Relaxed crystal structures

Y3NiSn2 (Pnma), relaxed in r2SCAN:
{"group": "Pnma", "cell": {"a": 11.983, "b": 4.363, "c": 11.696}, "sites": [["Y", "4c", 0.0571, 0.25, 0.128], ["Y", "4c", 0.2295, 0.25, 0.7965], ["Y", "4c", 0.3795, 0.25, 0.053], ["Ni", "4c", 0.1264, 0.25, 0.3652], ["Sn", "4c", 0.3074, 0.25, 0.4953], ["Sn", "4c", 0.4886, 0.25, 0.8116]]}
